Relaxed structures: P-3m1 SrMg2As2(10-11) on I-42d CuInS2(103)

3 cells of SrMg2As2(10-11) on 2 of CuInS2(103), with [01-1-1] along [3-1-1]; the film is strained by +3.8% and −4.1% in the plane and +0.4% along its normal. The learned potential PET-MAD placed the film on the substrate, for up to three pairs of terminations. DFT then relaxed up to 6 Å on each side of the interface, with the rest of the substrate held and the rest of the film rigid, and the same atoms of each slab alone.

The interface (36 As, 32 Cu, 32 In, 36 Mg, 64 S and 18 Sr atoms), relaxed in r2SCAN+rVV10:
218
Lattice="2.7485 9.9401 0 -10.9942 0 0 0 0 57.6" pbc="T T F"
S -4.017 9.697 6.807
S 1.48 9.697 6.807
Cu -8.181 1.105 7.592
Cu -2.684 1.105 7.592
S -3.942 6.146 7.581
S 1.555 6.146 7.581
Cu -5.088 8.055 7.928
Cu 0.409 8.055 7.928
In -5.109 4.387 8.609
In 0.388 4.387 8.609
S -9.578 2.138 8.808
S -4.081 2.138 8.808
In -5.596 0.118 8.904
In -0.099 0.118 8.904
S -6.872 8.059 9.31
S -1.375 8.059 9.31
Cu -8.44 6.288 9.616
Cu -2.943 6.288 9.616
S -7.039 4.421 10.148
S -1.542 4.421 10.148
Cu -8.148 2.458 10.613
Cu -2.651 2.458 10.613
S -6.837 0.634 11.033
S -1.34 0.634 11.033
In -5.518 8.569 11.316
In -0.021 8.569 11.316
S -3.959 6.65 11.683
S 1.538 6.65 11.683
In -5.497 4.74 12.098
In 0 4.74 12.098
S -9.62 2.693 12.393
S -4.123 2.693 12.393
Cu -5.497 0.91 12.866
Cu 0 0.91 12.866
S -7.031 8.935 13.249
S -1.534 8.935 13.249
Cu -8.246 7.02 13.633
Cu -2.748 7.02 13.633
S -6.871 5.238 14.106
S -1.374 5.238 14.106
In -8.246 3.19 14.401
In -2.748 3.19 14.401
S -6.712 1.275 14.784
S -1.215 1.275 14.784
In -5.497 9.3 15.168
In 0 9.3 15.168
S -4.123 7.253 15.463
S 1.374 7.253 15.463
Cu -5.497 5.47 15.936
Cu 0 5.47 15.936
S -9.78 3.555 16.319
S -4.282 3.555 16.319
Cu -5.497 1.64 16.703
Cu 0 1.64 16.703
S -6.871 9.798 17.176
S -1.374 9.798 17.176
In -8.246 7.75 17.471
In -2.748 7.75 17.471
S -6.712 5.835 17.854
S -1.215 5.835 17.854
In -8.246 3.92 18.238
In -2.748 3.92 18.238
S -6.871 1.873 18.533
S -1.374 1.873 18.533
Cu -8.246 0.09 19.006
Cu -2.748 0.09 19.006
S -4.282 8.115 19.389
S 1.215 8.115 19.389
Cu -5.497 6.2 19.773
Cu 0 6.2 19.773
S -9.62 4.418 20.246
S -4.123 4.418 20.246
In -5.497 2.37 20.541
In 0 2.37 20.541
S -9.46 0.455 20.924
S -3.963 0.455 20.924
In -8.246 8.48 21.308
In -2.748 8.48 21.308
S -6.871 6.433 21.603
S -1.374 6.433 21.603
Cu -8.246 4.65 22.076
Cu -2.748 4.65 22.076
S -7.031 2.735 22.459
S -1.534 2.735 22.459
Cu -8.246 0.82 22.843
Cu -2.748 0.82 22.843
S -4.123 8.978 23.316
S 1.374 8.978 23.316
In -5.497 6.93 23.61
In 0 6.93 23.61
S -9.46 5.015 23.994
S -3.963 5.015 23.994
In -5.497 3.1 24.378
In 0 3.1 24.378
S -9.62 1.053 24.672
S -4.123 1.053 24.672
Cu -8.246 9.21 25.145
Cu -2.748 9.21 25.145
S -7.04 7.306 25.484
S -1.568 7.276 25.532
Cu -2.745 5.339 25.927
Cu -8.193 5.372 25.873
S -1.391 3.536 26.392
S -6.851 3.606 26.406
In -2.808 1.511 26.719
In -8.207 1.555 26.672
S 1.45 9.501 26.968
S -3.914 9.592 27.127
In -5.46 7.646 27.34
In -0.092 7.597 27.509
S 1.399 5.639 27.641
S -4.18 5.562 27.715
Cu 0.124 3.815 28.101
Cu -5.639 3.886 28.356
S -9.717 1.903 28.623
Cu -8.034 9.805 28.642
S -4.36 1.943 28.676
Cu -2.721 9.886 29.089
S -6.832 8.004 29.304
S -1.419 8.073 29.608
In -3.097 6.205 29.83
S -1.275 4.393 29.901
In -8.801 6.277 29.979
In -2.484 2.272 30.267
S -6.787 4.131 30.319
S -1.173 0.266 30.375
In -8.316 2.273 30.668
S -6.772 0.105 31.059
Mg -5.653 8.149 31.434
Mg -1.991 4.807 32.215
As -4.419 5.937 32.25
Mg -0.006 1.12 32.339
Sr -0.004 8.959 32.395
Sr -5.42 2.864 32.709
As -2.305 2.341 33.022
Sr -8.327 5.788 33.09
As -7.558 8.721 33.072
As -8.934 2.681 33.26
As -3.112 9.796 33.253
As -0.372 6.217 33.568
Mg -2.83 7.184 33.948
Mg -8.422 0.221 34.147
Mg -0.221 3.709 34.213
Mg -5.285 5.461 35.531
Mg -8.116 8.67 35.538
Mg -2.666 2.028 35.551
As -5.043 2.984 36.203
As -7.721 6.194 36.264
As 0.473 9.548 36.287
Sr -8.288 3.181 36.487
Sr -0.066 6.543 36.531
Sr -2.786 9.888 36.492
As -3.372 6.858 36.647
As -8.84 0.197 36.787
As -0.634 3.486 36.781
Mg -0.3 1.044 37.513
Mg -3.048 4.358 37.513
Mg -5.797 7.671 37.513
Mg -5.398 2.687 38.881
Mg -8.146 6 38.881
Mg 0.099 9.314 38.881
As -5.078 0.223 39.658
As -7.827 3.536 39.658
As 0.419 6.85 39.658
Sr -8.384 0.517 39.895
Sr -0.138 3.83 39.895
Sr -2.886 7.143 39.895
As -0.692 0.807 40.136
As -3.441 4.121 40.136
As -6.189 7.434 40.136
Mg -3.119 1.656 40.916
Mg -5.867 4.97 40.916
Mg -8.616 8.283 40.916
Mg -8.217 3.299 42.284
Mg 0.029 6.612 42.284
Mg -2.72 9.925 42.284
As -7.897 0.835 43.061
As 0.348 4.148 43.061
As -2.4 7.462 43.061
Sr -0.208 1.128 43.298
Sr -2.957 4.442 43.298
Sr -5.705 7.755 43.298
As -3.511 1.419 43.539
As -6.259 4.732 43.539
As 1.986 8.046 43.539
Mg -5.938 2.268 44.319
Mg -8.686 5.581 44.319
Mg -0.441 8.895 44.319
Mg -8.287 0.597 45.687
Mg -0.042 3.91 45.687
Mg -2.79 7.224 45.687
As 0.281 1.442 46.42
As -2.467 4.755 46.42
As -5.216 8.068 46.42
Sr -3.021 1.732 46.688
Sr -5.769 5.045 46.688
Sr -8.518 8.358 46.688
As -6.337 2.016 46.962
As -9.085 5.329 46.962
As -0.84 8.643 46.962
Mg -8.782 2.852 47.734
Mg -0.537 6.166 47.734
Mg -3.285 9.479 47.734
Mg -0.183 1.162 49.008
Mg -2.931 4.475 49.008
Mg -5.68 7.788 49.008
As -2.555 2.051 49.875
As -5.303 5.364 49.875
As -8.052 8.678 49.875
Sr -5.817 2.373 50.087
Sr -8.565 5.687 50.087
Sr -0.32 9 50.087
As -9.174 2.666 50.37
As -0.928 5.979 50.37
As -3.677 9.293 50.37
Mg -8.847 0.191 50.817
Mg -0.602 3.504 50.817
Mg -3.35 6.817 50.817

The strained slab of P-3m1 SrMg2As2(10-11) alone (36 As, 36 Mg and 18 Sr atoms), relaxed in r2SCAN+rVV10:
90
Lattice="2.7485 9.9401 0 -10.9942 0 0 0 0 32" pbc="T T F"
Mg 0.264 1.467 6.781
Mg -2.483 4.779 6.781
Mg -5.232 8.093 6.782
As -2.159 2.303 7.229
As -4.906 5.617 7.23
As -7.656 8.932 7.23
Sr -5.522 2.601 7.512
Sr -8.269 5.915 7.512
Sr -0.025 9.228 7.512
As -8.777 2.92 7.724
As -0.532 6.232 7.724
As -3.28 9.545 7.725
Mg -8.402 0.495 8.591
Mg -0.152 3.81 8.591
Mg -2.903 7.121 8.592
Mg -2.549 2.119 9.864
Mg -5.298 5.432 9.864
Mg -8.047 8.745 9.865
As -4.994 2.956 10.638
As -7.743 6.269 10.638
As 0.504 9.583 10.638
Sr -8.303 3.241 10.913
Sr -0.064 6.554 10.914
Sr -2.815 9.867 10.912
As -8.864 0.215 11.179
As -0.617 3.529 11.18
As -3.368 6.841 11.18
Mg -0.294 1.06 11.915
Mg -3.043 4.373 11.915
Mg -5.791 7.687 11.915
Mg -5.392 2.702 13.283
Mg -8.141 6.016 13.283
Mg 0.105 9.329 13.283
As -5.073 0.239 14.06
As -7.821 3.552 14.06
As 0.425 6.865 14.06
Sr -8.378 0.532 14.297
Sr -0.132 3.845 14.297
Sr -2.881 7.159 14.297
As -0.686 0.823 14.538
As -3.435 4.136 14.538
As -6.183 7.45 14.538
Mg -3.113 1.672 15.318
Mg -5.862 4.985 15.318
Mg -8.61 8.299 15.318
Mg -5.463 0.001 16.686
Mg -8.211 3.314 16.686
Mg 0.034 6.628 16.686
As -7.891 0.85 17.463
As 0.354 4.164 17.463
As -2.394 7.477 17.463
Sr -0.203 1.144 17.7
Sr -2.951 4.457 17.7
Sr -5.7 7.771 17.7
As -3.505 1.435 17.941
As -6.254 4.748 17.941
As 1.992 8.062 17.941
Mg -5.932 2.284 18.721
Mg -8.681 5.597 18.721
Mg -0.435 8.91 18.721
Mg -8.281 0.613 20.089
Mg -0.036 3.926 20.089
Mg -2.784 7.239 20.089
As 0.287 1.457 20.822
As -2.462 4.771 20.822
As -5.21 8.084 20.822
Sr -3.015 1.747 21.09
Sr -5.763 5.061 21.09
Sr -8.512 8.374 21.09
As -6.331 2.031 21.364
As -9.08 5.345 21.364
As -0.834 8.658 21.364
Mg -8.777 2.868 22.136
Mg -0.531 6.181 22.136
Mg -3.28 9.495 22.136
Mg -0.177 1.177 23.41
Mg -2.925 4.491 23.41
Mg -5.674 7.804 23.41
As -2.549 2.067 24.277
As -5.298 5.38 24.277
As -8.046 8.694 24.277
Sr -5.811 2.389 24.489
Sr -8.559 5.702 24.489
Sr -0.314 9.016 24.489
As -9.168 2.681 24.771
As -0.923 5.995 24.771
As -3.671 9.308 24.771
Mg -8.841 0.206 25.219
Mg -0.596 3.52 25.219
Mg -3.344 6.833 25.219

The interface (36 As, 32 Cu, 32 In, 36 Mg, 64 S and 18 Sr atoms), relaxed in r2SCAN+rVV10:
218
Lattice="2.7485 9.9401 0 -10.9942 0 0 0 0 57.6" pbc="T T F"
S -9.379 1.602 6.78
S -3.882 1.602 6.78
S -6.735 7.577 7.594
S -1.238 7.577 7.594
In -7.826 9.812 7.73
In -2.329 9.812 7.73
S -6.943 3.594 8.482
S -1.446 3.594 8.482
In -7.899 5.795 8.71
In -2.402 5.795 8.71
Cu -8.471 1.773 8.806
Cu -2.974 1.773 8.806
S -4.271 9.82 9.284
S 1.226 9.82 9.284
Cu -5.618 7.92 9.576
Cu -0.121 7.92 9.576
S -4.265 6.123 10.236
S 1.232 6.123 10.236
In -5.502 3.933 10.436
In -0.005 3.933 10.436
S -9.449 2.067 10.873
S -3.952 2.067 10.873
In -5.54 0.182 11.246
In -0.043 0.182 11.246
S -6.875 8.098 11.523
S -1.378 8.098 11.523
Cu -8.242 6.288 11.973
Cu -2.745 6.288 11.973
S -7.031 4.375 12.393
S -1.534 4.375 12.393
Cu -8.246 2.46 12.777
Cu -2.748 2.46 12.777
S -6.871 0.678 13.25
S -1.374 0.678 13.25
In -5.497 8.57 13.545
In 0 8.57 13.545
S -3.963 6.655 13.928
S 1.534 6.655 13.928
In -5.497 4.74 14.312
In 0 4.74 14.312
S -9.62 2.693 14.607
S -4.123 2.693 14.607
Cu -5.497 0.91 15.079
Cu 0 0.91 15.079
S -7.031 8.935 15.463
S -1.534 8.935 15.463
Cu -8.246 7.02 15.847
Cu -2.748 7.02 15.847
S -6.871 5.238 16.32
S -1.374 5.238 16.32
In -8.246 3.19 16.614
In -2.748 3.19 16.614
S -6.712 1.275 16.998
S -1.215 1.275 16.998
In -5.497 9.3 17.382
In 0 9.3 17.382
S -4.123 7.253 17.677
S 1.374 7.253 17.677
Cu -5.497 5.47 18.149
Cu 0 5.47 18.149
S -9.78 3.555 18.533
S -4.282 3.555 18.533
Cu -5.497 1.64 18.917
Cu 0 1.64 18.917
S -6.871 9.798 19.39
S -1.374 9.798 19.39
In -8.246 7.75 19.684
In -2.748 7.75 19.684
S -6.712 5.835 20.068
S -1.215 5.835 20.068
In -8.246 3.92 20.452
In -2.748 3.92 20.452
S -6.871 1.873 20.747
S -1.374 1.873 20.747
Cu -8.246 0.09 21.219
Cu -2.748 0.09 21.219
S -4.282 8.115 21.603
S 1.215 8.115 21.603
Cu -5.497 6.2 21.987
Cu 0 6.2 21.987
S -9.62 4.418 22.46
S -4.123 4.418 22.46
In -5.497 2.37 22.754
In 0 2.37 22.754
S -9.46 0.455 23.138
S -3.963 0.455 23.138
In -8.246 8.48 23.522
In -2.748 8.48 23.522
S -6.871 6.433 23.816
S -1.374 6.433 23.816
Cu -8.246 4.65 24.289
Cu -2.748 4.65 24.289
S -7.031 2.735 24.673
S -1.534 2.735 24.673
Cu -8.246 0.82 25.057
Cu -2.748 0.82 25.057
S -4.123 8.978 25.53
S 1.374 8.978 25.53
In -5.548 6.965 25.891
In -0.058 6.967 25.885
S -9.445 5.079 26.145
S -3.98 5.053 26.19
In -5.459 3.095 26.541
In 0.067 3.147 26.509
S -4.216 0.963 26.785
S -9.645 1.057 26.854
Cu -2.822 9.132 27.418
Cu -8.27 9.214 27.394
S -1.549 7.296 27.87
S -7 7.362 27.879
Cu -8.136 5.396 27.978
Cu -2.972 5.484 28.2
S -1.46 3.673 28.407
In -2.64 1.501 28.587
S -6.802 3.624 28.553
In -8.255 1.592 28.855
S -4.153 9.491 29.271
S 1.431 9.479 29.346
Cu 0.346 3.735 29.677
Cu -4.899 3.982 29.723
S 1.528 5.583 29.801
In -0.048 7.451 29.895
In -5.734 7.598 30.09
S -3.936 5.897 30.197
S -4.076 1.97 30.507
S -9.858 1.926 30.672
Cu -5.734 0.419 30.881
Cu -0.613 0.607 31.171
Mg -8.537 6.112 31.984
Mg -3.108 0.043 32.124
Mg -5.551 3.043 32.328
As -0.018 7.29 32.645
As -6.55 7.755 32.736
Sr -0.448 4.072 32.875
Sr -3.24 7.34 32.87
As -7.976 3.883 33.015
Sr -8.624 0.911 33.095
As -5.484 0.501 33.196
As -1.068 1.146 33.437
As -3.679 4.441 33.574
Mg 2.042 8.606 33.896
Mg -6.107 5.325 34.146
Mg -3.467 2.01 34.334
Mg -8.496 3.668 35.521
Mg -0.365 6.932 35.466
Mg -5.858 0.251 35.692
As 0.038 4.479 36.224
As -8.264 1.163 36.317
As -2.741 7.745 36.301
Sr -0.512 1.439 36.505
Sr -3.269 4.753 36.574
Sr -6.009 8.079 36.584
As 1.668 8.319 36.598
As -6.566 5.097 36.81
As -3.852 1.713 36.879
Mg -6.265 2.579 37.548
Mg -9.013 5.893 37.548
Mg -0.768 9.206 37.548
Mg -8.614 0.908 38.916
Mg -0.369 4.221 38.916
Mg -3.117 7.535 38.916
As -0.049 1.758 39.693
As -2.798 5.071 39.693
As -5.546 8.384 39.693
Sr -3.354 2.051 39.93
Sr -6.103 5.365 39.93
Sr 2.143 8.678 39.93
As -6.657 2.342 40.171
As -9.405 5.655 40.171
As -1.16 8.969 40.171
Mg -9.084 3.191 40.951
Mg -0.838 6.504 40.951
Mg -3.587 9.818 40.951
Mg -0.439 1.52 42.319
Mg -3.188 4.833 42.319
Mg -5.936 8.147 42.319
As -2.868 2.369 43.096
As -5.617 5.683 43.096
As -8.365 8.996 43.096
Sr -6.173 2.663 43.333
Sr -8.922 5.976 43.333
Sr -0.676 9.29 43.333
As -9.476 2.954 43.574
As -1.23 6.267 43.574
As -3.979 9.581 43.574
Mg -9.154 0.489 44.354
Mg -0.908 3.803 44.354
Mg -3.657 7.116 44.354
Mg -3.258 2.132 45.722
Mg -6.006 5.445 45.722
Mg 2.239 8.758 45.722
As -5.683 2.976 46.455
As -8.432 6.29 46.455
As -0.186 9.603 46.455
Sr -8.985 3.266 46.723
Sr -0.74 6.58 46.723
Sr -3.488 9.893 46.723
As -9.553 0.237 46.997
As -1.308 3.55 46.997
As -4.056 6.864 46.997
Mg -1.004 1.073 47.769
Mg -3.753 4.387 47.769
Mg -6.502 7.7 47.769
Mg -6.147 2.696 49.043
Mg -8.896 6.01 49.043
Mg -0.65 9.323 49.043
As -5.771 0.273 49.91
As -8.52 3.586 49.91
As -0.274 6.899 49.91
Sr -9.033 0.595 50.122
Sr -0.787 3.908 50.122
Sr -3.536 7.221 50.122
As -1.396 0.887 50.404
As -4.145 4.2 50.404
As -6.893 7.514 50.404
Mg -3.818 1.725 50.852
Mg -6.566 5.039 50.852
Mg 1.679 8.352 50.852
